Relaxed structures from a DFT study of the reaction Ge (second layer) + Si (top layer) → Ge (top layer) + Si (second layer) (direct exchange between the top two layers; the two bonded atoms swap places directly, with no adatom or vacancy to help) on clean Si(001)-2×1, strained by +1.5% in its plane

They can include metastable forms and reference structures, such as a clean host or a free molecule. Learned potentials proposed many of the starting structures, and made any amorphous part.

A slab (GeH32Si111), relaxed in r2SCAN+rVV10 with the first 64 atoms held:
144
Lattice="15.6054 0 0 0 15.6054 0 0 0 22.5" pbc="T T F"
H 1.951 0.807 6
H 5.852 0.807 6
H 9.753 0.807 6
H 13.655 0.807 6
H 1.951 3.094 6
H 5.852 3.094 6
H 9.753 3.094 6
H 13.655 3.094 6
H 1.951 4.708 6
H 5.852 4.708 6
H 9.753 4.708 6
H 13.655 4.708 6
H 1.951 6.996 6
H 5.852 6.996 6
H 9.753 6.996 6
H 13.655 6.996 6
H 1.951 8.61 6
H 5.852 8.61 6
H 9.753 8.61 6
H 13.655 8.61 6
H 1.951 10.897 6
H 5.852 10.897 6
H 9.753 10.897 6
H 13.655 10.897 6
H 1.951 12.511 6
H 5.852 12.511 6
H 9.753 12.511 6
H 13.655 12.511 6
H 1.951 14.798 6
H 5.852 14.798 6
H 9.753 14.798 6
H 13.655 14.798 6
Si 1.951 1.951 6.955
Si 5.852 1.951 6.955
Si 9.753 1.951 6.955
Si 13.655 1.951 6.955
Si 1.951 5.852 6.955
Si 5.852 5.852 6.955
Si 9.753 5.852 6.955
Si 13.655 5.852 6.955
Si 1.951 9.753 6.955
Si 5.852 9.753 6.955
Si 9.753 9.753 6.955
Si 13.655 9.753 6.955
Si 1.951 13.655 6.955
Si 5.852 13.655 6.955
Si 9.753 13.655 6.955
Si 13.655 13.655 6.955
Si 0 1.951 8.3
Si 3.901 1.951 8.3
Si 7.803 1.951 8.3
Si 11.704 1.951 8.3
Si 0 5.852 8.3
Si 3.901 5.852 8.3
Si 7.803 5.852 8.3
Si 11.704 5.852 8.3
Si 0 9.753 8.3
Si 3.901 9.753 8.3
Si 7.803 9.753 8.3
Si 11.704 9.753 8.3
Si 0 13.655 8.3
Si 3.901 13.655 8.3
Si 7.803 13.655 8.3
Si 11.704 13.655 8.3
Si 3.967 0 9.64
Si 7.789 0.001 9.645
Si 11.769 0 9.638
Si 15.592 0 9.643
Si 3.915 3.9 9.643
Si 7.74 3.902 9.642
Si 11.719 3.901 9.645
Si 15.541 3.901 9.638
Si 3.961 7.804 9.637
Si 7.786 7.802 9.646
Si 11.766 7.803 9.639
Si 15.587 7.803 9.644
Si 3.917 11.704 9.645
Si 7.74 11.704 9.64
Si 11.72 11.704 9.644
Si 15.543 11.704 9.638
Si 1.986 0 10.88
Si 9.79 0.003 10.88
Si 1.915 3.9 10.879
Si 9.721 3.902 10.883
Si 1.981 7.804 10.878
Si 9.787 7.802 10.882
Si 1.917 11.704 10.88
Si 9.721 11.703 10.879
Si 5.881 0.002 11.091
Si 5.821 3.898 11.088
Si 13.627 3.9 11.089
Si 5.874 7.807 11.087
Si 13.681 7.802 11.09
Si 5.825 11.704 11.091
Si 13.629 11.704 11.087
Si 13.685 15.604 11.086
Si 1.952 1.951 12.187
Si 9.759 1.952 12.192
Si 1.939 5.852 12.182
Si 9.766 5.853 12.185
Si 1.95 9.753 12.187
Si 9.756 9.754 12.19
Si 1.952 13.655 12.187
Si 9.756 13.655 12.184
Si 13.659 1.948 12.483
Si 5.856 1.952 12.493
Si 5.813 5.854 12.472
Si 13.651 5.85 12.489
Si 5.853 9.754 12.49
Si 13.655 9.754 12.484
Si 5.853 13.655 12.488
Si 13.657 13.654 12.485
Si 3.785 1.849 13.717
Si 11.6 1.844 13.716
Si 0.118 2.049 13.712
Si 7.927 2.045 13.723
Si 0.111 5.749 13.713
Si 11.588 5.95 13.719
Si 3.764 5.956 13.712
Si 3.783 9.651 13.716
Si 11.592 9.651 13.715
Si 0.115 9.854 13.714
Si 7.922 9.866 13.717
Si 0.117 13.552 13.715
Si 7.923 13.554 13.712
Si 3.786 13.755 13.715
Si 11.59 13.755 13.71
Ge 7.89 5.754 13.751
Si 2.896 3.899 14.443
Si 10.718 3.889 14.449
Si 0.992 7.802 14.442
Si 2.903 11.704 14.443
Si 10.71 11.703 14.441
Si 0.997 15.603 14.444
Si 8.808 15.601 14.439
Si 8.815 7.832 14.471
Si 3.227 -0.001 15.123
Si 0.668 3.899 15.122
Si 3.221 7.804 15.126
Si 11.051 7.805 15.135
Si 0.674 11.703 15.124
Si 8.482 11.712 15.125
Si 11.038 15.601 15.126
Si 8.496 3.86 15.176

A slab (GeH32Si111), relaxed in r2SCAN+rVV10 with the first 64 atoms held:
144
Lattice="15.6054 0 0 0 15.6054 0 0 0 22.5" pbc="T T F"
H 1.951 0.807 6
H 5.852 0.807 6
H 9.753 0.807 6
H 13.655 0.807 6
H 1.951 3.094 6
H 5.852 3.094 6
H 9.753 3.094 6
H 13.655 3.094 6
H 1.951 4.708 6
H 5.852 4.708 6
H 9.753 4.708 6
H 13.655 4.708 6
H 1.951 6.996 6
H 5.852 6.996 6
H 9.753 6.996 6
H 13.655 6.996 6
H 1.951 8.61 6
H 5.852 8.61 6
H 9.753 8.61 6
H 13.655 8.61 6
H 1.951 10.897 6
H 5.852 10.897 6
H 9.753 10.897 6
H 13.655 10.897 6
H 1.951 12.511 6
H 5.852 12.511 6
H 9.753 12.511 6
H 13.655 12.511 6
H 1.951 14.798 6
H 5.852 14.798 6
H 9.753 14.798 6
H 13.655 14.798 6
Si 1.951 1.951 6.955
Si 5.852 1.951 6.955
Si 9.753 1.951 6.955
Si 13.655 1.951 6.955
Si 1.951 5.852 6.955
Si 5.852 5.852 6.955
Si 9.753 5.852 6.955
Si 13.655 5.852 6.955
Si 1.951 9.753 6.955
Si 5.852 9.753 6.955
Si 9.753 9.753 6.955
Si 13.655 9.753 6.955
Si 1.951 13.655 6.955
Si 5.852 13.655 6.955
Si 9.753 13.655 6.955
Si 13.655 13.655 6.955
Si 0 1.951 8.3
Si 3.901 1.951 8.3
Si 7.803 1.951 8.3
Si 11.704 1.951 8.3
Si 0 5.852 8.3
Si 3.901 5.852 8.3
Si 7.803 5.852 8.3
Si 11.704 5.852 8.3
Si 0 9.753 8.3
Si 3.901 9.753 8.3
Si 7.803 9.753 8.3
Si 11.704 9.753 8.3
Si 0 13.655 8.3
Si 3.901 13.655 8.3
Si 7.803 13.655 8.3
Si 11.704 13.655 8.3
Si 3.916 0 9.644
Si 7.738 0 9.638
Si 11.719 0 9.643
Si 15.541 0 9.639
Si 3.965 3.9 9.637
Si 7.79 3.904 9.648
Si 11.766 3.903 9.642
Si 15.591 3.901 9.643
Si 3.917 7.803 9.644
Si 7.736 7.803 9.638
Si 11.719 7.803 9.645
Si 15.543 7.803 9.637
Si 3.965 11.705 9.637
Si 7.79 11.702 9.648
Si 11.766 11.702 9.642
Si 15.591 11.704 9.643
Si 1.915 0 10.879
Si 9.719 0 10.877
Si 1.986 3.901 10.878
Si 9.789 3.912 10.892
Si 1.917 7.803 10.878
Si 9.716 7.802 10.876
Si 1.986 11.705 10.879
Si 9.789 11.693 10.892
Si 5.823 0 11.088
Si 13.627 0 11.089
Si 5.878 3.901 11.086
Si 13.684 3.9 11.087
Si 5.823 7.803 11.091
Si 13.63 7.802 11.085
Si 5.877 11.705 11.087
Si 13.684 11.705 11.087
Si 1.951 1.951 12.186
Si 9.751 1.95 12.187
Si 1.952 5.852 12.185
Si 9.744 5.867 12.204
Si 9.744 9.738 12.202
Si 1.951 9.754 12.185
Si 1.951 13.655 12.187
Si 9.752 13.655 12.188
Si 5.851 1.95 12.485
Si 13.655 1.95 12.487
Si 5.851 5.848 12.483
Si 13.662 5.852 12.48
Si 5.851 9.758 12.484
Si 13.661 9.753 12.48
Si 5.851 13.655 12.485
Si 13.655 13.654 12.486
Si 0.118 1.847 13.714
Si 7.918 1.847 13.713
Si 3.784 2.053 13.714
Si 11.587 2.054 13.712
Si 3.785 5.75 13.713
Si 11.601 5.766 13.715
Si 0.12 5.954 13.712
Si 7.904 5.953 13.73
Si 0.119 9.65 13.713
Si 7.905 9.652 13.729
Si 11.6 9.84 13.713
Si 3.784 9.857 13.712
Si 3.784 13.554 13.715
Si 11.587 13.551 13.714
Si 0.117 13.756 13.715
Si 7.917 13.758 13.714
Si 2.903 0 14.443
Si 10.706 0 14.442
Si 1.001 3.9 14.439
Si 8.792 3.906 14.426
Si 2.904 7.803 14.439
Si 0.998 11.704 14.442
Si 8.793 11.699 14.426
Si 10.729 7.803 14.473
Si 0.673 -0.001 15.129
Si 8.478 0 15.125
Si 3.228 3.902 15.128
Si 11.022 3.91 15.114
Si 0.676 7.802 15.127
Si 3.227 11.704 15.127
Si 11.022 11.695 15.115
Ge 8.418 7.803 15.303

A slab (GeH32Si111), relaxed in r2SCAN+rVV10 with the first 64 atoms held:
144
Lattice="15.6054 0 0 0 15.6054 0 0 0 22.5" pbc="T T F"
H 1.951 0.807 6
H 5.852 0.807 6
H 9.753 0.807 6
H 13.655 0.807 6
H 1.951 3.094 6
H 5.852 3.094 6
H 9.753 3.094 6
H 13.655 3.094 6
H 1.951 4.708 6
H 5.852 4.708 6
H 9.753 4.708 6
H 13.655 4.708 6
H 1.951 6.996 6
H 5.852 6.996 6
H 9.753 6.996 6
H 13.655 6.996 6
H 1.951 8.61 6
H 5.852 8.61 6
H 9.753 8.61 6
H 13.655 8.61 6
H 1.951 10.897 6
H 5.852 10.897 6
H 9.753 10.897 6
H 13.655 10.897 6
H 1.951 12.511 6
H 5.852 12.511 6
H 9.753 12.511 6
H 13.655 12.511 6
H 1.951 14.798 6
H 5.852 14.798 6
H 9.753 14.798 6
H 13.655 14.798 6
Si 1.951 1.951 6.955
Si 5.852 1.951 6.955
Si 9.753 1.951 6.955
Si 13.655 1.951 6.955
Si 1.951 5.852 6.955
Si 5.852 5.852 6.955
Si 9.753 5.852 6.955
Si 13.655 5.852 6.955
Si 1.951 9.753 6.955
Si 5.852 9.753 6.955
Si 9.753 9.753 6.955
Si 13.655 9.753 6.955
Si 1.951 13.655 6.955
Si 5.852 13.655 6.955
Si 9.753 13.655 6.955
Si 13.655 13.655 6.955
Si 0 1.951 8.3
Si 3.901 1.951 8.3
Si 7.803 1.951 8.3
Si 11.704 1.951 8.3
Si 0 5.852 8.3
Si 3.901 5.852 8.3
Si 7.803 5.852 8.3
Si 11.704 5.852 8.3
Si 0 9.753 8.3
Si 3.901 9.753 8.3
Si 7.803 9.753 8.3
Si 11.704 9.753 8.3
Si 0 13.655 8.3
Si 3.901 13.655 8.3
Si 7.803 13.655 8.3
Si 11.704 13.655 8.3
Si 3.915 -0.001 9.644
Si 7.74 0.001 9.64
Si 11.719 0 9.645
Si 15.541 0 9.638
Si 3.967 3.901 9.64
Si 7.788 3.901 9.645
Si 11.767 3.901 9.64
Si 15.59 3.901 9.644
Si 3.915 7.803 9.643
Si 7.74 7.802 9.641
Si 11.719 7.802 9.645
Si 15.541 7.803 9.638
Si 3.965 11.704 9.638
Si 7.787 11.704 9.644
Si 11.768 11.704 9.638
Si 15.591 11.704 9.644
Si 1.915 0 10.88
Si 9.72 0.002 10.883
Si 1.985 3.902 10.879
Si 9.787 3.901 10.882
Si 1.916 7.803 10.878
Si 9.72 7.8 10.884
Si 1.985 11.704 10.879
Si 9.788 11.704 10.877
Si 13.628 -0.001 11.088
Si 5.882 3.901 11.092
Si 13.683 3.902 11.09
Si 5.823 7.804 11.088
Si 13.628 7.803 11.088
Si 5.879 11.704 11.088
Si 13.683 11.704 11.089
Si 5.822 15.604 11.087
Si 1.949 1.952 12.187
Si 9.756 1.952 12.193
Si 9.759 5.849 12.195
Si 1.95 5.853 12.187
Si 1.95 9.753 12.186
Si 9.755 9.754 12.186
Si 1.951 13.655 12.187
Si 9.754 13.653 12.185
Si 5.849 1.947 12.488
Si 13.653 1.949 12.486
Si 5.849 5.856 12.487
Si 13.654 5.854 12.486
Si 5.85 9.755 12.486
Si 13.655 9.753 12.486
Si 5.851 13.654 12.486
Si 13.654 13.654 12.486
Si 7.917 1.815 13.707
Si 0.114 1.85 13.715
Si 3.782 2.053 13.715
Si 11.593 2.063 13.723
Si 11.595 5.74 13.726
Si 3.782 5.752 13.715
Si 0.117 5.956 13.714
Si 7.917 5.983 13.706
Si 0.117 9.65 13.714
Si 7.919 9.659 13.711
Si 3.783 9.855 13.714
Si 11.588 9.854 13.713
Si 3.785 13.553 13.716
Si 11.587 13.555 13.713
Si 0.115 13.754 13.714
Si 7.92 13.752 13.712
Si 2.903 0 14.443
Si 10.705 0.006 14.434
Si 0.996 3.903 14.441
Si 2.898 7.804 14.44
Si 10.711 7.797 14.438
Si 0.996 11.703 14.442
Si 8.802 11.705 14.438
Ge 8.79 3.9 14.524
Si 0.674 -0.001 15.123
Si 3.225 3.902 15.127
Si 0.67 7.803 15.132
Si 8.481 7.816 15.119
Si 3.225 11.704 15.126
Si 11.031 11.705 15.126
Si 8.478 15.592 15.129
Si 11.107 3.9 15.187

A slab (GeH32Si111), relaxed in r2SCAN+rVV10 with the first 64 atoms held:
144
Lattice="15.6054 0 0 0 15.6054 0 0 0 22.5" pbc="T T F"
H 1.951 0.807 6
H 5.852 0.807 6
H 9.753 0.807 6
H 13.655 0.807 6
H 1.951 3.094 6
H 5.852 3.094 6
H 9.753 3.094 6
H 13.655 3.094 6
H 1.951 4.708 6
H 5.852 4.708 6
H 9.753 4.708 6
H 13.655 4.708 6
H 1.951 6.996 6
H 5.852 6.996 6
H 9.753 6.996 6
H 13.655 6.996 6
H 1.951 8.61 6
H 5.852 8.61 6
H 9.753 8.61 6
H 13.655 8.61 6
H 1.951 10.897 6
H 5.852 10.897 6
H 9.753 10.897 6
H 13.655 10.897 6
H 1.951 12.511 6
H 5.852 12.511 6
H 9.753 12.511 6
H 13.655 12.511 6
H 1.951 14.798 6
H 5.852 14.798 6
H 9.753 14.798 6
H 13.655 14.798 6
Si 1.951 1.951 6.955
Si 5.852 1.951 6.955
Si 9.753 1.951 6.955
Si 13.655 1.951 6.955
Si 1.951 5.852 6.955
Si 5.852 5.852 6.955
Si 9.753 5.852 6.955
Si 13.655 5.852 6.955
Si 1.951 9.753 6.955
Si 5.852 9.753 6.955
Si 9.753 9.753 6.955
Si 13.655 9.753 6.955
Si 1.951 13.655 6.955
Si 5.852 13.655 6.955
Si 9.753 13.655 6.955
Si 13.655 13.655 6.955
Si 0 1.951 8.3
Si 3.901 1.951 8.3
Si 7.803 1.951 8.3
Si 11.704 1.951 8.3
Si 0 5.852 8.3
Si 3.901 5.852 8.3
Si 7.803 5.852 8.3
Si 11.704 5.852 8.3
Si 0 9.753 8.3
Si 3.901 9.753 8.3
Si 7.803 9.753 8.3
Si 11.704 9.753 8.3
Si 0 13.655 8.3
Si 3.901 13.655 8.3
Si 7.803 13.655 8.3
Si 11.704 13.655 8.3
Si 3.917 0 9.645
Si 7.739 0 9.639
Si 11.72 0 9.644
Si 15.542 0 9.638
Si 3.962 3.9 9.638
Si 7.787 3.902 9.646
Si 11.768 3.901 9.639
Si 15.589 3.901 9.644
Si 3.914 7.804 9.643
Si 7.739 7.802 9.641
Si 11.718 7.803 9.645
Si 15.54 7.803 9.638
Si 3.968 11.704 9.64
Si 7.789 11.704 9.645
Si 11.77 11.704 9.638
Si 15.593 11.704 9.643
Si 1.916 0 10.879
Si 9.72 0.001 10.879
Si 1.982 3.901 10.879
Si 9.789 3.902 10.881
Si 1.914 7.803 10.879
Si 9.719 7.803 10.883
Si 1.987 11.704 10.879
Si 9.791 11.703 10.879
Si 5.825 0 11.092
Si 13.628 0 11.088
Si 5.875 3.897 11.087
Si 13.682 3.903 11.091
Si 5.82 7.806 11.089
Si 13.626 7.804 11.09
Si 5.882 11.703 11.092
Si 13.686 11.706 11.087
Si 1.95 1.95 12.187
Si 9.757 1.95 12.189
Si 1.937 5.851 12.186
Si 9.768 5.852 12.186
Si 1.953 9.754 12.187
Si 9.758 9.754 12.192
Si 1.951 13.655 12.187
Si 9.756 13.655 12.185
Si 13.656 1.949 12.485
Si 5.853 1.951 12.493
Si 5.812 5.849 12.472
Si 13.652 5.854 12.49
Si 5.856 9.753 12.494
Si 13.659 9.757 12.485
Si 5.853 13.654 12.489
Si 13.657 13.655 12.486
Si 0.116 1.845 13.714
Si 7.926 1.836 13.719
Si 3.782 2.053 13.717
Si 11.593 2.058 13.717
Si 3.763 5.746 13.714
Si 11.588 5.756 13.72
Si 0.11 5.954 13.719
Si 0.12 9.65 13.715
Si 7.926 9.662 13.723
Si 3.785 9.856 13.717
Si 11.597 9.867 13.717
Si 3.785 13.551 13.716
Si 11.589 13.556 13.713
Si 0.117 13.756 13.715
Si 7.923 13.759 13.715
Ge 7.89 5.95 13.751
Si 10.709 0.004 14.439
Si 0.991 3.899 14.444
Si 2.894 7.804 14.439
Si 10.719 7.819 14.447
Si 1.001 11.703 14.441
Si 8.811 11.712 14.438
Si 2.899 15.603 14.439
Si 8.824 3.872 14.466
Si 3.218 3.899 15.133
Si 11.057 3.902 15.145
Si 0.668 7.803 15.135
Si 3.229 11.704 15.133
Si 11.04 11.712 15.137
Si 0.671 15.603 15.132
Si 8.482 15.599 15.137
Si 8.497 7.845 15.174
